Relaxed structures: Fddd BaAu2P4(001) on C2/m In2Ge2O7(111)

3 cells of BaAu2P4(001) on 2 of In2Ge2O7(111), with [1-10] along [1-10]; the film is strained by +3.6% and −3.8% in the plane and −0.1% along its normal. The learned potential PET-MAD placed the film on the substrate, for up to three pairs of terminations. DFT then relaxed up to 6 Å on each side of the interface, with the rest of the substrate held and the rest of the film rigid, and the same atoms of each slab alone.

The interface (30 Au, 15 Ba, 24 Ge, 24 In, 84 O and 60 P atoms), relaxed in r2SCAN+rVV10:
237
Lattice="5.5312 0 0 -1.6896 15.6617 0 0 0 60.48" pbc="T T F"
O 1.358 6.524 7.315
O 0.513 14.355 7.315
O 2.346 2.324 7.703
O 4.726 3.969 7.722
O 1.501 10.155 7.703
O 3.881 11.799 7.722
In 1.237 0.605 7.994
In 0.392 8.436 7.994
Ge 0.289 5.273 8.114
Ge -0.555 13.104 8.114
O 4.816 1.124 8.223
O 3.971 8.955 8.223
Ge 3.871 2.559 8.522
Ge 3.026 10.39 8.522
O 4.803 6.564 8.711
O 3.958 14.395 8.711
In 2.838 6.531 9.036
In 1.993 14.362 9.036
O 1.559 4.795 9.218
O 0.714 12.626 9.218
O 2.494 0.267 9.676
O 1.65 8.098 9.676
O 3.678 2.885 10.277
O 2.833 10.716 10.277
In 1.955 3.972 11.083
O 3.184 5.804 11.064
In 1.111 11.803 11.083
O 2.339 13.635 11.064
Ge 1.94 0.561 11.293
O 0.98 2.022 11.311
Ge 1.095 8.392 11.293
O 0.135 9.853 11.311
O 0.099 7.083 11.732
O -0.746 14.914 11.732
O 0.101 4.364 12.09
Ge 4.571 5.769 12.134
O -0.744 12.195 12.09
Ge 3.726 13.599 12.134
In 4.673 2.414 12.31
In 3.829 10.245 12.31
O 3.296 0.667 12.374
O 2.451 8.498 12.374
O 3.124 3.837 12.865
O 2.279 11.668 12.865
O 4.146 6.249 13.767
O 3.301 14.08 13.767
O 4.819 1.588 14.259
In 2.596 7.672 14.323
O 3.974 9.419 14.259
In 1.752 15.503 14.323
Ge 2.62 4.266 14.489
Ge 1.776 12.096 14.489
O 1.602 5.696 14.566
O 0.757 13.526 14.566
O 1.61 2.944 14.958
O 0.766 10.775 14.958
O 1.619 0.193 15.35
O 0.774 8.024 15.35
Ge 0.6 1.623 15.426
Ge -0.244 9.454 15.426
In -0.22 6.048 15.593
In -1.065 13.878 15.593
O 3.933 4.301 15.657
O 3.088 12.131 15.657
O 3.761 7.47 16.149
O 2.917 15.301 16.149
O 0.097 2.052 17.05
O -0.748 9.883 17.05
O -0.075 5.222 17.542
O -0.92 13.053 17.542
In 4.079 3.475 17.606
In 3.234 11.306 17.606
Ge 4.103 0.068 17.773
O 3.084 1.498 17.849
Ge 3.258 7.899 17.773
O 2.239 9.329 17.849
O 2.248 6.578 18.241
O 1.403 14.409 18.241
O 2.256 3.827 18.633
O 1.411 11.658 18.633
Ge 1.238 5.257 18.71
Ge 0.393 13.088 18.71
O 5.415 0.103 18.94
In 1.262 1.85 18.877
O 4.571 7.934 18.94
In 0.417 9.681 18.877
O -0.287 3.273 19.432
O -1.132 11.104 19.432
O 0.734 5.686 20.334
O -0.11 13.516 20.334
O 1.457 1.001 20.812
O 0.554 8.798 20.815
In 4.694 7.087 20.907
In 3.872 14.905 20.872
Ge 3.895 11.525 21.04
Ge 4.768 3.709 21.054
O 3.705 5.096 21.12
O 2.856 12.924 21.155
O 3.916 2.283 21.541
O 2.993 10.111 21.465
Ge 2.788 1.046 21.946
O 2.832 7.438 21.902
O 2.047 15.237 21.924
Ge 1.874 8.912 21.954
O -0.272 11.514 22.127
O 0.592 3.752 22.184
In 1.897 5.521 22.176
In 1.05 13.271 22.239
O -0.58 14.652 22.749
O 0.138 6.647 22.837
O 1.288 9.316 23.529
O 2.283 1.48 23.558
In 0.793 2.968 24.094
O 2.24 4.733 24.103
In -0.306 10.71 24.072
O 1.02 12.471 24.193
O 5.245 1.047 24.332
O 4.276 8.644 24.344
Ge -1.224 15.122 24.287
Ge -0.246 7.2 24.456
O 3.347 11.135 24.898
O 3.082 14.084 24.892
In 3.412 1.329 25.35
In 2.467 9.105 25.311
O 4.595 3.323 25.362
Ge 3.26 4.522 25.549
O 4.304 6.071 25.481
O 1.15 7.379 25.524
Ge 2.301 12.535 25.515
O 0.123 15.284 25.503
O 2.024 2.935 25.852
O 0.704 10.229 25.933
P -0.16 15.174 27.182
P 0.144 10.518 27.403
Au 0.063 12.854 27.409
Ba 0.359 2.512 27.656
P 3.417 0.426 27.844
Ba 0.009 6.955 27.802
Au 3.56 9.722 27.826
P 3.349 4.485 28.066
P 1.468 9.507 28.763
P 2.73 6.277 29.142
Ba 2.711 12.845 29.196
Au 2.952 2.361 29.386
P -0.107 14.489 30.932
Au 0.538 5.04 30.997
P 3.861 5.783 30.985
P -0.426 11.111 31.028
P 2.796 0.641 31.124
P 2.634 3.989 31.124
P 3.951 9.25 31.059
Au 1.75 10.171 31.235
Au 3.306 15.502 31.213
Au -0.092 2.356 32.8
Au 1.189 7.577 32.8
Au 2.47 12.797 32.8
P 2.091 1.439 33.035
P 3.254 3.271 33.037
P 3.372 6.659 33.035
P 4.535 8.491 33.037
P -0.879 11.88 33.035
P 0.284 13.712 33.037
Ba 0.553 4.965 34.769
Ba 1.833 10.186 34.769
Ba 3.114 15.406 34.769
P 1.633 2.039 36.476
P 3.725 2.664 36.471
P 2.913 7.259 36.476
P -0.526 7.885 36.471
P -1.337 12.48 36.476
P 0.755 13.105 36.471
Au 3.318 4.961 36.681
Au -0.932 10.181 36.681
Au 0.348 15.402 36.681
Au 0.551 4.962 38.295
Au 1.831 10.183 38.295
Au 3.112 15.403 38.295
P 4.399 2.042 38.498
P 0.961 2.663 38.5
P 0.148 7.262 38.498
P 2.242 7.884 38.5
P 1.428 12.483 38.498
P 3.523 13.104 38.5
Ba 3.315 4.965 40.206
Ba -0.935 10.185 40.206
Ba 0.345 15.406 40.206
P 4.86 1.439 41.939
P 0.493 3.268 41.943
P 0.609 6.66 41.939
P 1.774 8.489 41.943
P 1.889 11.88 41.939
P 3.054 13.709 41.943
Au 2.678 2.357 42.175
Au 3.958 7.578 42.175
Au -0.292 12.798 42.175
Au 3.314 4.967 43.716
Au -0.936 10.187 43.716
Au 0.344 15.408 43.716
P 5.379 0.661 43.953
P -0.034 4.049 43.952
P 1.129 5.881 43.953
P 1.247 9.27 43.952
P 2.409 11.102 43.953
P 2.527 14.49 43.952
Ba 2.678 2.355 45.686
Ba 3.959 7.575 45.686
Ba -0.292 12.796 45.686
P 0.319 0.054 47.387
P -0.493 4.649 47.392
P 1.599 5.274 47.387
P 0.788 9.87 47.392
P 2.88 10.495 47.387
P 2.068 15.09 47.392
Au -0.088 2.35 47.598
Au 1.193 7.571 47.598
Au 2.473 12.791 47.598
Au 2.668 2.364 49.202
Au 3.948 7.585 49.202
Au -0.302 12.805 49.202
P 3.064 0.063 49.414
P 2.244 4.656 49.408
P 4.344 5.284 49.414
P 3.524 9.877 49.408
P 0.094 10.505 49.414
P -0.727 15.097 49.408
Ba -0.124 2.202 51.123
Ba 1.156 7.423 51.123
Ba 2.437 12.644 51.123
P 2.965 0.195 52.389
P 4.245 5.415 52.389
P -0.006 10.636 52.389
Au 0.906 4.693 52.906
Au 2.187 9.913 52.906
Au 3.467 15.134 52.906
P 3.082 3.879 53.1
P 4.362 9.1 53.1
P 0.112 14.321 53.1

The strained slab of Fddd BaAu2P4(001) alone (30 Au, 15 Ba and 60 P atoms), relaxed in r2SCAN+rVV10:
105
Lattice="5.5312 0 0 -1.6896 15.6617 0 0 0 40.32" pbc="T T F"
Au 0.316 12.889 6.943
P 0.539 10.595 7.016
P -0.1 15.109 7.324
Ba 0.332 2.27 7.69
Au 3.925 10.132 7.724
P 3.366 0.35 7.954
P 3.256 4.07 8.173
P 1.782 9.678 8.478
Ba -0.309 7.365 8.811
P 2.477 5.812 9.156
Ba 2.513 12.813 9.289
Au 2.859 2.085 9.626
P 3.561 5.512 11.136
P -0.673 10.86 11.132
P -0.318 14.209 11.07
Au 0.226 4.692 11.19
P 3.711 8.997 11.2
Au 1.505 9.889 11.231
P 2.596 0.344 11.29
P 2.353 3.718 11.285
Au 3.108 15.239 11.413
Au 5.198 2.083 12.943
Au 0.948 7.304 12.943
Au 2.228 12.524 12.943
P 1.85 1.166 13.178
P 3.013 2.998 13.18
P 3.131 6.386 13.178
P 4.293 8.218 13.18
P -1.12 11.607 13.178
P 0.043 13.439 13.18
Ba 0.311 4.692 14.912
Ba 1.592 9.912 14.912
Ba 2.872 15.133 14.912
P 1.391 1.765 16.618
P 3.483 2.391 16.614
P 2.672 6.986 16.618
P -0.767 7.611 16.614
P 3.953 12.207 16.618
P 0.513 12.832 16.614
Au 3.077 4.687 16.824
Au 4.357 9.908 16.824
Au 0.107 15.129 16.824
Au 0.309 4.689 18.438
Au 1.59 9.91 18.438
Au 2.871 15.13 18.438
P 4.157 1.768 18.641
P 0.72 2.39 18.643
P -0.093 6.989 18.641
P 2.001 7.611 18.643
P 1.187 12.209 18.641
P 3.281 12.831 18.643
Ba 3.074 4.691 20.349
Ba 4.354 9.912 20.349
Ba 0.104 15.132 20.349
P 4.618 1.166 22.082
P 0.252 2.995 22.086
P 0.368 6.386 22.082
P 1.532 8.215 22.086
P 1.648 11.607 22.082
P 2.813 13.436 22.086
Au 2.437 2.084 22.318
Au 3.717 7.305 22.318
Au -0.534 12.525 22.318
Au 3.073 4.693 23.859
Au 4.354 9.914 23.859
Au 0.103 15.134 23.859
P 5.138 0.387 24.096
P -0.275 3.776 24.095
P 0.887 5.608 24.096
P 1.005 8.996 24.095
P 2.168 10.828 24.096
P 2.286 14.217 24.095
Ba 2.437 2.082 25.829
Ba 3.717 7.302 25.829
Ba -0.533 12.523 25.829
P 4.797 4.376 27.535
P 1.358 5.001 27.53
P 0.547 9.596 27.535
P 2.639 10.222 27.53
P 1.827 14.817 27.535
P -1.612 15.442 27.53
Au 5.202 2.077 27.741
Au 0.952 7.298 27.741
Au 2.232 12.518 27.741
Au 2.426 2.091 29.345
Au 3.707 7.311 29.345
Au -0.544 12.532 29.345
P 2.002 4.383 29.551
P 4.103 5.011 29.557
P 3.283 9.603 29.551
P -0.148 10.231 29.557
P -0.968 14.824 29.551
P 1.133 15.452 29.557
Ba 5.165 1.929 31.266
Ba 0.915 7.15 31.266
Ba 2.195 12.37 31.266
P 4.004 5.142 32.532
P -0.247 10.362 32.532
P 1.034 15.583 32.532
Au 0.665 4.419 33.049
Au 1.945 9.64 33.049
Au 3.226 14.86 33.049
P 2.84 3.606 33.242
P 4.121 8.827 33.242
P -0.13 14.047 33.242
